Rh2Pd7 (Fmmm)

This crystal was built from Co2Pt7 (Fmmm; itself a constructed crystal) by replacing Co by Rh, then replacing Pt by Pd.

Our DFT code relaxed the cell in PBEsol, with our DFT code's soft PAW datasets, plane waves to 420 eV, Gaussian smearing of 0.1 eV. A copy was also relaxed with the hybrid HSE06 (our DFT code) and the machine-learned potential SevenNet-l3i5.

Computing times, on virtual CPUs of a shared AMD EPYC server
Method | k-points | One run
PBEsol (our DFT code) | 9×9×9 | 93 s on 2 CPUs
OFR2 (VASP) | 9×9×9 | not given
r2SCAN (our DFT code) | 9×9×9 | 76 s on 2 CPUs
HSE06 (our DFT code) | 9×9×9 | 2.3 min on 16 CPUs
HISS (our DFT code) | 9×9×9 | 2.2 min on 16 CPUs
SevenNet-l3i5 | n/a | under 1 s on 1 CPU
One run is the wall time to compute the 9-atom cell from scratch, at fixed geometry with those k-points, plus any analysis of its bands, orbitals and charges, which differs between methods.

HSE06 tends to make a metal's bands too wide and its moments too large, so a GGA is often nearer to measurement. The spins were started parallel, and another order may lie lower. A review of the runs doubts the spin moment per atom from LDA (FLEUR), as the smearing may have much effect on the result.

The crystal is orthorhombic (Fmmm). Its primitive cell in JSON:
{"lattice_angstrom": [[3.8527, 0.0, 0.0], [-1.9264, -5.7924, 0.0], [-1.9264, 0.0, -5.7879]], "species": ["Rh", "Rh", "Pd", "Pd", "Pd", "Pd", "Pd", "Pd", "Pd"], "fractional": [[0.6703, 0.3406, 0.0], [0.3297, 0.6594, 0.0], [0.0, 0.0, 0.0], [0.6645, 0.0, 0.3289], [0.3355, 0.0, 0.6711], [0.668, 0.6663, 0.6697], [0.332, 0.3337, 0.3303], [0.0017, 0.3337, 0.6697], [0.9983, 0.6663, 0.3303]]}

At 0 K, r2SCAN in our DFT code finds no imaginary vibration at the zone centre. In PBEsol it is unstable against its elements.

Method | Formation energy (eV/atom) | Spin moment per atom (μB) | Volume per atom (Å³) | Bulk modulus (GPa)
PBEsol | 0.065 | 0.29 | 14.35 | n/a
HSE06 | n/a | 0.70 | n/a | n/a
SevenNet-l3i5 | 0.040 | n/a | 15.14 | 178

It has no band gap in PBEsol, and the states at the Fermi level are mainly Pd d and Rh d. It has none in HSE06 or HISS either. With 12×12×12 k-points in place of 9×9×9, PBEsol gives a spin moment per atom of 0.34 μB. All-electron LDA in the program FLEUR disagrees on the spin moment per atom, giving 0.00 μB.